Relaxed surfaces of Cs2Mg15H32 (C2/m)

Miller indices refer to the conventional cell with roughly a = 6.3 Å, b = 6.3 Å, c = 28.3 Å, beta = 93.6°. A slab's termination, or an adsorbate's site, needn't be the most stable one. Unless it was free, the lattice is the bulk crystal's, which may come from another functional.

A (001) slab (2 Cs, 32 H and 15 Mg atoms), relaxed in r2SCAN+rVV10:
49
Lattice="4.4688 0 0 0.0232 4.4688 0 0 0 41.8319" pbc="T T F"
Cs 4.012 3.992 8.172
H 1.803 1.794 8.541
H 3.643 1.016 10.432
H 1.035 3.638 10.432
Mg 2.032 2.021 10.493
H 3.087 3.071 11.873
Mg 4.448 4.425 11.889
H 1.318 1.311 12.029
H 3.585 0.855 13.412
Mg 2.259 2.247 13.444
H 0.873 3.58 13.412
Mg 0.005 0.005 14.912
H 1.37 1.363 14.927
H 3.127 3.111 14.932
H 3.602 0.873 16.418
Mg 2.246 2.234 16.427
H 0.892 3.598 16.418
Mg 0 0 17.916
H 1.368 1.361 17.922
H 3.124 3.108 17.921
H 3.601 0.872 19.417
Mg 2.246 2.234 19.419
H 0.891 3.596 19.417
Mg 0 0 20.916
H 1.368 1.361 20.916
H 3.124 3.108 20.916
H 3.601 0.873 22.415
Mg 2.246 2.234 22.413
H 0.891 3.596 22.415
Mg 0 0 23.915
H 1.368 1.361 23.911
H 3.124 3.108 23.91
H 3.6 0.871 25.414
Mg 2.247 2.235 25.405
H 0.89 3.595 25.414
H 1.365 1.358 26.9
H 3.122 3.106 26.905
Mg 4.487 4.464 26.92
H 3.619 0.889 28.42
Mg 2.233 2.221 28.388
H 0.907 3.614 28.42
H 3.174 3.158 29.803
Mg 0.044 0.044 29.943
H 1.405 1.398 29.958
Mg 2.46 2.448 31.339
H 3.457 0.831 31.399
H 0.849 3.453 31.399
H 2.689 2.675 33.291
Cs 0.48 0.477 33.66

A (010) slab (8 Cs, 128 H and 60 Mg atoms), relaxed in r2SCAN+rVV10:
196
Lattice="6.3363 0 0 -1.852 28.3439 0 0 0 28.457" pbc="T T F"
H 2.976 7.238 7.957
H 1.508 21.106 7.957
H 3.142 1.465 8.127
H 3.073 4.378 8.107
H 1.411 23.966 8.107
H 1.342 26.879 8.127
H 2.663 10.401 8.583
H 1.821 17.943 8.583
Mg 3.213 8.668 9.02
H 5.09 8.858 9.035
H -0.606 19.486 9.035
Mg 1.272 19.676 9.02
Mg 3.168 0 9.245
Mg 3.134 2.931 9.243
Mg 3.086 5.839 9.216
Mg 1.398 22.505 9.216
Mg 1.351 25.413 9.243
H 5.079 5.918 9.304
H -0.595 22.426 9.304
H 1.192 0.003 9.401
H 5.145 -0.003 9.401
H 1.16 2.968 9.424
H 5.113 2.962 9.379
H 1.131 5.939 9.449
Cs 4.151 12.565 9.367
Cs 0.333 15.779 9.367
H 3.354 22.405 9.449
H -0.629 25.382 9.379
H 3.324 25.376 9.424
H 0.821 12.398 9.527
H 3.664 15.945 9.527
Mg -0.116 7.474 9.638
H 1.289 8.712 9.6
H 3.195 19.632 9.6
Mg 4.6 20.87 9.638
Mg -0.017 1.486 9.669
Mg -0.052 4.465 9.667
Mg 4.537 23.879 9.667
Mg 4.502 26.858 9.669
Mg 1.207 10.571 9.908
Mg 3.278 17.773 9.908
H 3.16 1.478 10.64
H 3.152 4.434 10.63
H 3.261 7.403 10.551
H 1.223 20.941 10.551
H 1.332 23.91 10.63
H 1.325 26.866 10.64
H 2.612 10.95 11.117
H 1.872 17.394 11.117
H -0.128 10.41 11.261
H 4.612 17.934 11.261
H -0.02 1.496 11.516
H -0.066 4.489 11.518
H -0.111 7.46 11.492
H 4.595 20.884 11.492
H 4.55 23.854 11.518
H 4.504 26.848 11.516
Mg 3.154 1.497 12.539
Mg 3.131 4.492 12.532
Mg 3.11 7.489 12.507
Mg 1.374 20.855 12.507
Mg 1.353 23.852 12.532
Mg 1.33 26.847 12.539
H 1.894 2.993 12.644
H 1.873 5.995 12.61
H 1.92 9.001 12.596
H 4.404 8.957 12.551
Cs 0.722 12.806 12.648
Cs 3.762 15.538 12.648
H 2.565 19.343 12.596
H 0.081 19.387 12.551
H 2.612 22.349 12.61
H 2.59 25.351 12.644
H 4.413 0.003 12.65
H 4.384 2.996 12.655
H 4.356 5.995 12.653
Mg 0.004 9.039 12.663
Mg 3.426 10.503 12.732
Mg 1.058 17.841 12.732
Mg 4.48 19.305 12.663
H 0.129 22.349 12.653
H 0.1 25.348 12.655
H 0.071 28.341 12.65
Mg 0 0 12.784
Mg -0.029 3.003 12.783
Mg -0.056 6.018 12.785
H 3.996 12.386 12.775
H 0.489 15.958 12.775
Mg 4.54 22.326 12.785
Mg 4.514 25.341 12.783
H -0.249 10.495 13.928
H 4.734 17.849 13.928
H -0.015 1.501 13.967
H -0.043 4.509 13.97
H -0.041 7.548 13.957
H 4.525 20.796 13.957
H 4.527 23.835 13.97
H 4.499 26.843 13.967
H 3.153 1.501 14.49
H 3.126 4.509 14.487
H 3.128 7.548 14.5
H 2.919 10.495 14.529
H 1.566 17.849 14.529
H 1.357 20.796 14.5
H 1.359 23.835 14.487
H 1.331 26.843 14.49
Mg 3.168 0 15.673
Mg 3.139 3.003 15.674
Mg 3.112 6.018 15.672
Mg 0.258 10.503 15.725
H 0.827 12.386 15.682
H 3.657 15.958 15.682
Mg 4.227 17.841 15.725
Mg 1.372 22.326 15.672
Mg 1.346 25.341 15.674
H 1.245 0.003 15.807
H 1.216 2.996 15.802
H 5.062 2.993 15.813
H 1.187 5.995 15.804
H 5.041 5.995 15.847
Mg 3.173 9.039 15.794
Cs 3.89 12.806 15.809
Cs 0.594 15.538 15.809
Mg 1.312 19.305 15.794
H -0.556 22.349 15.847
H 3.297 22.349 15.804
H 3.269 25.348 15.802
H -0.578 25.351 15.813
H 3.239 28.341 15.807
Mg -0.014 1.497 15.918
Mg -0.037 4.492 15.925
H 1.235 8.957 15.906
H 5.088 9.001 15.861
H -0.603 19.343 15.861
H 3.249 19.387 15.906
Mg 4.521 23.852 15.925
Mg 4.498 26.847 15.918
Mg -0.058 7.489 15.95
Mg 4.542 20.855 15.95
H 3.149 1.496 16.941
H 3.103 4.489 16.939
H 1.382 23.854 16.939
H 1.336 26.848 16.941
H 3.057 7.46 16.965
H 1.427 20.884 16.965
H 3.04 10.41 17.196
H 1.444 17.934 17.196
H -0.556 10.95 17.34
H 5.04 17.394 17.34
H -0.009 1.478 17.817
H -0.016 4.434 17.827
H 4.5 23.91 17.827
H 4.493 26.866 17.817
H 0.093 7.403 17.906
H 4.392 20.941 17.906
Mg 4.375 10.571 18.549
Mg 0.109 17.773 18.549
Mg 3.151 1.486 18.788
Mg 3.116 4.465 18.79
Mg 3.052 7.474 18.819
Mg 1.432 20.87 18.819
Mg 1.368 23.879 18.79
Mg 1.334 26.858 18.788
H 4.457 8.712 18.857
H 3.989 12.398 18.93
H 0.495 15.945 18.93
H 0.027 19.632 18.857
H 4.328 2.968 19.033
H 4.299 5.939 19.008
H 0.186 22.405 19.008
H 0.156 25.376 19.033
H 1.977 -0.003 19.056
H 4.36 0.003 19.056
H 1.945 2.962 19.078
Cs 0.983 12.565 19.09
Cs 3.502 15.779 19.09
H 2.539 25.382 19.078
Mg 0 0 19.212
Mg -0.034 2.931 19.214
Mg -0.082 5.839 19.241
H 1.911 5.918 19.153
H 2.573 22.426 19.153
Mg 4.566 22.505 19.241
Mg 4.519 25.413 19.214
Mg 0.045 8.668 19.437
H 1.922 8.858 19.422
H 2.562 19.486 19.422
Mg 4.44 19.676 19.437
H -0.505 10.401 19.874
H 4.989 17.943 19.874
H -0.026 1.465 20.33
H 4.51 26.879 20.33
H -0.095 4.378 20.35
H 4.579 23.966 20.35
H -0.192 7.238 20.5
H 4.676 21.106 20.5

A (20-1) slab (8 Cs, 128 H and 60 Mg atoms), relaxed in r2SCAN+rVV10 with the first 84 atoms held:
196
Lattice="6.3035 0 0 -3.1517 28.3745 0 0 0 29.074" pbc="T T F"
H 1.841 10.614 12.328
H 4.463 10.614 12.328
Mg 0 7.609 12.589
H 1.922 7.644 12.634
H 4.381 7.644 12.634
Mg 3.152 9.168 12.605
Mg 0 4.631 12.747
H 1.921 4.641 12.744
H 4.382 4.641 12.744
Mg 3.152 6.145 12.669
Mg 3.152 3.143 12.816
Mg 0 10.571 12.805
Cs 0 15.774 12.79
H 3.152 16.137 12.836
Mg 0 1.642 12.885
H 1.921 1.644 12.885
H 4.383 1.644 12.885
Mg 3.152 0.147 12.955
H -1.231 27.024 13.024
H 1.231 27.024 13.024
Mg 3.152 27.026 13.024
H 0 12.532 13.073
Cs 3.152 12.894 13.119
Mg 3.152 18.097 13.104
Mg 0 25.525 13.093
Mg 0 22.524 13.24
H -1.23 24.028 13.165
H 1.23 24.028 13.165
Mg 3.152 24.038 13.162
Mg 0 19.5 13.304
H -1.23 21.024 13.276
H 1.23 21.024 13.276
Mg 3.152 21.059 13.321
H -1.311 18.055 13.581
H 1.311 18.055 13.581
H 0 6.186 13.911
H 0 9.075 13.86
H 0 3.196 14.053
H 0 0.204 14.192
H 3.152 25.588 14.331
H 3.152 9.274 14.519
H 3.152 22.602 14.474
H 3.152 6.213 14.6
H 3.152 19.541 14.555
H 3.152 3.228 14.743
H 3.152 0.236 14.882
H 0 25.62 15.021
H 0 19.74 15.214
H 0 22.629 15.163
H 1.311 10.761 15.493
H 4.993 10.761 15.493
Mg 0 6.292 15.834
H 1.23 7.791 15.798
Mg 3.152 7.756 15.753
H 5.074 7.791 15.798
Mg 0 9.315 15.77
H 1.23 4.788 15.909
Mg 3.152 4.778 15.912
H 5.073 4.788 15.909
H 1.231 1.791 16.05
Mg 3.152 1.789 16.05
H 5.073 1.791 16.05
Mg 0 3.29 15.981
Mg 3.152 10.718 15.97
Cs 3.152 15.921 15.955
H 0 16.284 16.001
Mg 0 0.294 16.119
H 3.152 12.679 16.238
H -1.921 27.171 16.189
Mg 0 27.173 16.189
H 1.921 27.171 16.189
Cs 0 13.041 16.284
Mg 0 18.244 16.269
H -1.921 24.175 16.33
Mg 0 24.185 16.327
H 1.921 24.175 16.33
Mg 3.152 25.672 16.258
H -1.922 21.171 16.44
H 1.922 21.171 16.44
Mg 3.152 22.671 16.405
Mg 3.152 19.647 16.469
Mg 0 21.206 16.485
H -1.841 18.201 16.746
H 1.841 18.201 16.746
H 3.152 8.955 8.117
H 3.152 5.907 8.196
H 3.152 2.943 8.353
H 0 28.35 8.491
H 0 25.389 8.621
H 0 19.517 8.698
H 0 22.454 8.711
Mg 3.152 7.448 9.24
H 1.261 10.364 9.238
H 5.043 10.364 9.238
H 1.184 7.463 9.338
H 5.119 7.463 9.338
Cs 3.152 15.679 9.329
Mg 3.152 4.486 9.397
Mg 3.152 10.342 9.407
Mg 3.152 1.516 9.538
H 1.182 4.487 9.455
H 5.122 4.487 9.455
Mg 0 9.021 9.549
H 1.182 1.51 9.597
H 5.121 1.51 9.597
Mg 0 6.007 9.611
H -1.969 26.909 9.733
Mg 0 26.922 9.674
H 1.969 26.909 9.733
Mg 0 3.02 9.75
H 3.152 12.344 9.785
Cs 0 12.699 9.794
H 0 16.181 9.753
Mg 0 23.963 9.805
Mg 0 0.039 9.889
Mg 0 18.12 9.872
H -1.963 20.973 9.94
Mg 0 21.027 9.875
H 1.963 20.973 9.94
H -1.969 23.936 9.865
H 1.969 23.936 9.865
H -1.901 18.086 10.048
H 1.901 18.086 10.048
Mg 3.152 25.437 10.026
Mg 3.152 19.47 10.197
Mg 3.152 22.462 10.165
H 3.152 6.015 10.724
H 3.152 8.906 10.661
H 3.152 3.047 10.869
H 3.152 0.07 11.006
H 0 25.468 11.14
H 0 19.444 11.326
H 0 22.48 11.253
H 0 9.067 11.405
H 0 6.048 11.458
H 0 3.076 11.596
H 0 0.091 11.732
H 3.152 25.479 11.868
H 3.152 19.599 12.039
H 3.152 22.494 12.004
H 3.152 9.216 17.035
H 3.152 6.321 17.07
H 3.152 3.337 17.206
H 3.152 0.35 17.342
H 0 25.739 17.478
H 0 22.767 17.616
H 0 9.372 17.748
H 0 19.749 17.669
H 0 6.335 17.821
H 0 3.347 17.934
H 0 0.371 18.068
H 3.152 25.769 18.205
H 3.152 19.91 18.413
H 3.152 22.8 18.35
Mg 3.152 6.353 18.909
Mg 3.152 9.345 18.877
Mg 3.152 3.378 19.048
H 1.901 10.729 19.026
H 4.402 10.729 19.026
H 1.963 7.842 19.134
H 4.34 7.842 19.134
Mg 3.152 0.402 19.185
H 1.969 4.88 19.209
H 4.335 4.88 19.209
Mg 0 7.788 19.199
Mg 0 10.695 19.202
H 1.969 1.907 19.341
H 4.334 1.907 19.341
Mg 0 4.852 19.269
H 0 12.635 19.321
Cs 0 16.116 19.28
H 3.152 16.471 19.289
Mg 0 25.795 19.324
Mg 0 1.894 19.4
Mg 0 19.794 19.525
Mg 0 22.808 19.463
H -1.182 27.306 19.477
H 1.182 27.306 19.477
Mg 3.152 27.3 19.536
H -1.182 24.329 19.619
H 1.182 24.329 19.619
Cs 3.152 13.136 19.745
Mg 3.152 18.473 19.667
H -1.184 21.352 19.736
H 1.184 21.352 19.736
Mg 3.152 24.329 19.677
H -1.261 18.451 19.836
H 1.261 18.451 19.836
Mg 3.152 21.368 19.834
H 0 6.361 20.363
H 0 9.298 20.376
H 0 3.426 20.453
H 0 0.465 20.583
H 3.152 25.873 20.721
H 3.152 22.908 20.878
H 3.152 19.86 20.957

A (110) slab (6 Cs, 96 H and 45 Mg atoms), relaxed in r2SCAN+rVV10 with the first 62 atoms held:
147
Lattice="4.4688 0 0 -1.3129 28.374 0 0 0 30.1898" pbc="T T F"
Mg 2.46 10.501 12.449
H 1.788 25.445 12.469
H 3.101 0.063 12.607
H 3.101 3.054 12.745
H -0.289 17.939 12.654
H -0.465 20.919 12.731
H 2.714 12.433 12.791
Cs 2.62 15.686 12.848
H 3.099 6.045 12.88
H -0.444 23.92 12.889
H -0.445 26.917 13.025
H 3.158 8.927 13.072
H 0.868 1.538 13.164
H 0.867 4.534 13.301
H 0.825 10.521 13.422
H 0.887 7.535 13.46
Mg 3.107 19.358 13.502
Mg 3.161 22.376 13.695
Mg 3.156 25.377 13.828
Mg 0 0 13.966
Mg 0 2.997 14.105
Mg -0.005 5.998 14.238
Mg 0.049 9.016 14.431
H 2.331 17.853 14.511
H 2.269 20.839 14.472
H 2.289 23.84 14.632
H 2.288 26.836 14.769
H 3.601 1.457 14.907
H -0.002 19.447 14.861
H 3.6 4.454 15.043
Cs 0.536 12.688 15.084
H 0.442 15.941 15.141
H 0.057 22.329 15.052
H 3.621 7.455 15.202
H 0.055 25.32 15.187
H 3.445 10.435 15.278
H 0.055 28.311 15.326
H 1.368 2.929 15.463
Mg 0.696 17.873 15.483
H 1.365 5.914 15.598
H 1.408 8.97 15.782
Mg 0.947 20.807 15.868
Mg 0.932 23.788 15.991
Mg 0.933 26.776 16.129
Mg 2.246 1.392 16.267
Mg 2.247 4.381 16.405
Mg 2.232 7.361 16.528
H 1.771 19.198 16.614
H 1.815 22.254 16.799
Mg 2.483 10.295 16.914
H 1.811 25.24 16.933
H -0.266 17.733 17.118
H 1.811 28.231 17.071
H 3.124 2.848 17.209
H -0.442 20.713 17.195
H 3.122 5.839 17.344
H 2.737 12.227 17.255
Cs 2.644 15.48 17.312
H -0.421 23.715 17.353
H 3.181 8.722 17.536
H -0.422 26.711 17.489
H 0.891 1.332 17.628
Cs 1.31 16.806 7.556
H 3.546 18.512 7.655
H -0.684 21.316 8.128
H -0.659 24.24 8.291
H -0.657 27.191 8.43
H 0.659 1.778 8.571
H 0.654 4.741 8.707
H 0.571 10.618 8.834
H 0.691 7.689 8.866
Mg 3.126 19.773 8.975
Mg 3.228 22.72 9.206
Mg 3.24 25.669 9.344
Mg 0.089 0.255 9.482
Mg 0.089 3.223 9.62
H 2.035 18.354 9.734
Mg 0.081 6.194 9.753
Mg 0.08 9.188 9.859
H 2.109 21.189 9.912
H 2.155 24.121 10.089
H 2.167 27.077 10.233
H 3.482 1.67 10.371
H -0.123 19.688 10.406
H 3.475 4.641 10.504
Cs 0.557 12.7 10.516
H 3.467 7.619 10.625
H 0.451 16.273 10.586
H -0.029 22.594 10.633
H 3.366 10.567 10.832
H -0.009 25.555 10.768
H 1.31 0.152 10.905
H 1.308 3.129 11.045
Mg 0.694 18.142 11.04
H 1.287 6.094 11.19
H 1.308 9.141 11.338
Mg 0.904 21.062 11.38
Mg 0.915 24.024 11.535
Mg 0.922 27 11.674
Mg 2.235 1.612 11.81
Mg 2.235 4.597 11.949
Mg 2.203 7.58 12.043
H 1.767 19.429 12.09
H 1.79 22.477 12.321
H 0.895 4.292 17.777
H 0.92 7.278 17.936
Mg 3.15 19.159 17.926
H 0.931 10.296 18.04
Mg 3.189 22.165 18.156
Mg 3.183 25.164 18.287
Mg -1.288 28.155 18.422
Mg 0.02 2.76 18.565
Mg 0.033 5.742 18.706
Mg 0.11 8.756 18.883
H 2.346 17.748 18.867
H 2.267 20.642 18.923
H 2.268 23.625 19.06
H 2.261 26.609 19.192
H 3.568 1.212 19.331
H -0.038 19.295 19.31
H 3.577 4.188 19.482
H -0.027 22.125 19.595
H 3.628 7.151 19.669
H 0.323 15.966 19.689
H -0.032 25.082 19.724
H 3.621 9.999 19.904
Mg 0.827 17.73 19.876
H -0.039 28.05 19.86
H 1.271 2.631 20.005
Cs -0.102 12.728 19.988
H 1.298 5.57 20.155
H 1.325 8.442 20.334
Mg 1.036 20.584 20.338
Mg 1.049 23.545 20.483
Mg 1.039 26.51 20.615
Mg 2.348 1.089 20.754
Mg 2.352 4.022 20.897
Mg 2.404 6.915 21.068
Mg 2.374 9.743 21.209
H 1.37 18.92 21.235
H 1.623 22 21.397
H 1.615 24.979 21.528
H 1.888 11.425 21.554
H 1.611 27.936 21.663
H 2.929 2.502 21.808
H 2.952 5.406 21.984
H 2.933 8.324 22.224

A (100) slab (8 Cs, 128 H and 60 Mg atoms), relaxed in r2SCAN+rVV10 with the first 80 atoms held:
196
Lattice="6.3035 0 0 0 28.4044 0 0 0 29.6532" pbc="T T F"
Mg 0 19.401 12.588
H 3.152 9.102 12.656
H 1.311 17.933 12.702
H 4.993 17.933 12.702
H 1.23 20.918 12.729
H 5.074 20.918 12.729
Mg 3.152 20.948 12.778
Mg 0 22.412 12.861
H 1.23 23.915 12.954
Mg 3.152 23.926 12.952
H 5.073 23.915 12.954
Mg 0 25.411 13.05
H 1.231 26.908 13.148
Mg 3.152 26.911 13.148
H 5.073 26.908 13.148
Mg 0 0 13.246
H 1.231 1.496 13.344
Mg 3.152 1.494 13.344
H 5.073 1.496 13.344
Mg 0 2.993 13.442
H 1.23 4.489 13.537
Mg 3.152 4.479 13.539
H 5.073 4.489 13.537
Mg 0 5.992 13.63
Mg 3.152 7.456 13.713
H 1.23 7.486 13.762
H 5.074 7.486 13.762
H 1.311 10.472 13.789
H 4.993 10.472 13.789
H 3.152 19.302 13.835
Mg 0 9.004 13.904
H 3.152 22.353 14.096
Mg 3.152 10.376 14.259
H 3.152 25.335 14.287
H 0 19.426 14.513
H 3.152 28.324 14.482
H 3.152 2.907 14.677
H 3.152 12.294 14.743
Cs 0 12.65 14.829
Cs 3.152 15.548 14.824
H 0 22.303 14.784
H 3.152 5.895 14.869
H 0 15.903 14.91
H 0 25.291 14.976
H 3.152 8.772 15.14
H 0 28.279 15.171
H 0 2.862 15.367
Mg 0 17.822 15.394
H 0 5.845 15.557
Mg 3.152 19.194 15.749
H 0 8.896 15.818
H 1.841 17.726 15.864
H 4.463 17.726 15.864
Mg 0 20.741 15.94
H 1.922 20.712 15.891
H 4.381 20.712 15.891
Mg 3.152 22.206 16.023
Mg 0 23.719 16.114
H 1.921 23.709 16.116
H 4.382 23.709 16.116
Mg 3.152 25.205 16.211
Mg 0 26.704 16.31
H 1.921 26.702 16.309
H 4.383 26.702 16.309
Mg 3.152 28.198 16.407
Mg 0 1.287 16.505
H 1.921 1.289 16.505
H 4.383 1.289 16.505
Mg 3.152 2.787 16.603
Mg 0 4.272 16.701
H 1.921 4.283 16.699
H 4.382 4.283 16.699
Mg 3.152 5.786 16.792
Mg 0 7.25 16.875
H 1.922 7.28 16.924
H 4.381 7.28 16.924
H 1.841 10.265 16.951
H 4.463 10.265 16.951
H 0 19.095 16.997
Mg 3.152 8.797 17.065
H 0 19.985 8.015
Cs 3.152 16.133 8.286
H 0 22.876 8.358
H 0 25.788 8.592
H 0 16.579 8.735
H 0 0.333 8.789
H 0 3.288 8.981
Mg 0 18.46 9.02
H 1.902 18.431 9.144
H 4.402 18.431 9.144
H 0 6.239 9.151
H 0 9.261 9.392
Mg 0 21.328 9.355
H 1.961 21.272 9.435
H 4.342 21.272 9.435
Mg 3.152 19.747 9.518
Mg 0 24.242 9.614
H 1.968 24.21 9.672
H 4.336 24.21 9.672
Mg 3.152 22.714 9.806
Mg 0 27.188 9.81
H 1.969 27.17 9.867
H 4.335 27.17 9.867
Mg 0 1.74 10.004
Mg 3.152 25.677 9.995
H 1.969 1.731 10.062
H 4.334 1.731 10.062
Mg 3.152 0.238 10.19
Mg 0 4.7 10.194
H 1.969 4.698 10.252
H 4.334 4.698 10.252
Mg 3.152 3.209 10.384
Mg 0 7.652 10.359
H 1.967 7.663 10.452
H 4.336 7.663 10.452
Mg 3.152 6.189 10.573
H 1.89 10.559 10.614
H 4.413 10.559 10.614
H 0 19.595 10.62
Mg 3.152 9.193 10.803
Mg 0 10.506 10.821
H 0 22.612 10.891
H 0 25.585 11.107
H 0 0.147 11.302
H 3.152 19.62 11.365
H 0 3.116 11.496
H 0 12.411 11.461
Cs 3.152 12.739 11.608
Cs 0 15.663 11.609
H 3.152 22.527 11.638
H 0 6.079 11.681
H 3.152 16.171 11.656
H 3.152 25.506 11.83
H 0 8.958 11.929
H 3.152 0.083 12.026
H 3.152 3.064 12.223
Mg 3.152 18.019 12.316
H 3.152 6.036 12.415
H 0 22.162 17.238
Mg 0 10.179 17.338
H 0 25.134 17.431
H 0 28.115 17.627
H 3.152 19.24 17.724
H 0 2.691 17.823
H 0 5.671 18.016
H 0 12.027 17.998
Cs 3.152 12.535 18.045
Cs 0 15.459 18.046
H 3.152 22.119 17.972
H 3.152 15.786 18.193
H 3.152 25.082 18.157
H 0 8.578 18.288
H 3.152 28.051 18.352
H 3.152 2.613 18.547
H 3.152 5.586 18.762
Mg 3.152 17.692 18.833
Mg 0 19.005 18.85
H 3.152 8.602 19.033
H 1.261 17.639 19.039
H 5.042 17.639 19.039
Mg 0 22.009 19.08
H 1.184 20.535 19.201
H 5.119 20.535 19.201
Mg 3.152 20.546 19.294
Mg 0 24.989 19.27
H 1.182 23.499 19.401
H 5.121 23.499 19.401
Mg 3.152 23.498 19.459
Mg 0 27.96 19.464
H 1.183 26.467 19.591
Mg 3.152 26.457 19.65
H 5.121 26.467 19.591
Mg 0 2.521 19.658
H 1.183 1.028 19.786
Mg 3.152 1.01 19.844
H 5.12 1.028 19.786
Mg 0 5.484 19.847
H 1.184 3.988 19.981
Mg 3.152 3.956 20.039
H 5.12 3.988 19.981
Mg 0 8.45 20.135
H 1.19 6.926 20.218
H 5.113 6.926 20.218
Mg 3.152 6.869 20.298
H 3.152 18.937 20.261
H 1.25 9.766 20.509
H 5.054 9.766 20.509
H 3.152 21.959 20.502
Mg 3.152 9.738 20.634
H 3.152 24.91 20.672
H 3.152 11.619 20.918
H 3.152 27.865 20.864
H 3.152 2.409 21.061
H 3.152 5.321 21.295
Cs 0 12.064 21.367
H 3.152 8.213 21.638

A (11-1) slab (6 Cs, 96 H and 45 Mg atoms), relaxed in r2SCAN+rVV10 with the first 74 atoms held:
147
Lattice="4.4688 0 0 -1.2897 28.5198 0 0 0 31.4989" pbc="T T F"
H 3.181 9.173 12.535
H 0.848 10.802 12.631
H 2.354 18.214 12.559
H 0.022 19.843 12.655
H 3.122 6.296 12.797
Mg 0.956 27.28 12.761
H 3.124 3.321 13.132
H 0.91 7.859 13.136
Mg 0.956 24.307 13.092
H 0.89 4.869 13.449
Mg 0.97 21.344 13.437
H 3.124 0.345 13.463
H 0.465 16.424 13.481
Mg 0.719 18.386 13.516
H 0.891 1.889 13.783
H 1.834 25.888 13.796
Mg 0.073 9.473 13.864
Cs 0.559 13.202 13.934
Mg 0.018 6.462 14.145
H 1.838 22.919 14.13
H -0.398 27.429 14.115
H 1.794 19.871 14.426
H -0.397 24.448 14.449
Mg 0.024 3.477 14.484
H 3.468 11.008 14.478
Mg 0.023 0.496 14.816
H -0.419 21.459 14.763
H 3.644 8.052 14.869
Mg 3.202 26.034 15.148
H 3.623 5.063 15.183
H 1.432 9.64 15.205
H -0.242 18.503 15.153
H 3.624 2.082 15.517
H 1.388 6.592 15.502
Mg 3.207 23.049 15.487
Cs 2.667 16.309 15.698
H 1.391 3.623 15.836
Mg 3.153 20.038 15.768
H 2.334 27.622 15.849
Mg 2.506 11.125 16.115
H 1.391 0.646 16.168
Mg 2.255 8.167 16.194
H 2.76 13.087 16.151
H 2.336 24.641 16.183
Mg 2.27 5.204 16.539
H 2.316 21.652 16.495
H 0.101 26.19 16.5
H 0.104 23.215 16.835
Mg 2.269 2.231 16.871
H 3.204 9.668 16.976
H 2.377 18.709 17.001
H 0.871 11.297 17.072
H 0.045 20.338 17.097
H 3.145 6.791 17.238
Mg 0.98 27.776 17.202
Mg 0.979 24.802 17.534
H 3.148 3.816 17.573
H 0.933 8.354 17.578
H 3.147 0.84 17.905
H 0.913 5.365 17.89
H 0.489 16.919 17.922
Mg 0.993 21.84 17.879
Mg 0.742 18.881 17.958
H 0.915 2.384 18.224
H 1.858 26.384 18.237
Mg 0.096 9.968 18.305
Cs 0.582 13.698 18.375
Mg 0.042 6.958 18.586
H 1.861 23.414 18.571
H -0.375 27.924 18.556
Mg 0.047 3.972 18.925
H 3.491 11.503 18.92
H 1.817 20.367 18.868
H -0.374 24.944 18.89
H 0.602 9.995 8.049
H 0.726 7.182 8.591
H 0.684 4.271 8.892
Cs 0.483 12.347 9.134
H 0.684 1.331 9.217
Mg 0.09 8.805 9.318
H -0.613 26.898 9.541
Mg 0.105 5.863 9.698
H -0.62 23.938 9.864
Mg 0.112 2.922 10.025
H 3.396 10.335 10.022
H -0.678 20.975 10.153
H 3.486 7.433 10.327
Mg -1.182 28.49 10.35
H -0.57 18.036 10.456
H 3.498 4.493 10.677
Mg 3.282 25.53 10.677
H 1.319 9.064 10.783
Cs 1.829 16.131 10.829
H 3.504 1.545 11.005
Mg 3.278 22.567 11.006
H 1.307 6.051 11.131
Mg 3.249 19.594 11.316
H 2.21 27.106 11.332
H 1.328 3.105 11.446
H 2.646 12.606 11.451
Mg 2.434 10.582 11.596
Mg 2.23 7.654 11.735
H 2.21 24.14 11.66
H 1.329 0.144 11.767
H 2.204 21.162 11.986
Mg 2.258 4.7 12.104
H 0.039 25.694 12.09
Mg 2.259 1.731 12.434
H 0.049 22.721 12.406
Mg 0.049 0.984 19.247
H -0.409 21.999 19.177
H 3.627 8.542 19.311
H 3.6 5.558 19.604
H -0.281 18.997 19.562
Mg 3.232 26.527 19.582
H 1.304 10.065 19.823
H 3.597 2.577 19.92
Mg 3.233 23.554 19.927
H 1.301 7.07 20.041
Mg 3.209 20.545 20.169
H 2.309 28.126 20.247
H 1.295 4.113 20.361
Mg 2.533 11.386 20.508
H 2.312 25.166 20.584
H 1.298 1.158 20.682
Mg 2.404 8.516 20.728
H 2.085 13.103 20.775
Cs 2.762 16.776 20.885
H 2.328 22.213 20.936
Mg 2.374 5.611 21.025
H 0.015 26.731 21.011
Mg 2.378 2.683 21.342
H 0.02 23.814 21.35
H 2.409 19.437 21.449
H 0.044 20.988 21.498
H 3.08 10.056 21.611
Mg 1.088 28.272 21.666
H 2.949 7.174 21.869
Mg 1.099 25.347 22.001
H 2.956 4.261 22.156
Mg 1.084 22.443 22.322
Mg 0.887 19.614 22.448
H 2.956 1.333 22.476
H 0.388 17.889 22.585
H 1.668 26.93 22.81
H 1.687 24.002 23.147
H 1.375 21.035 23.555
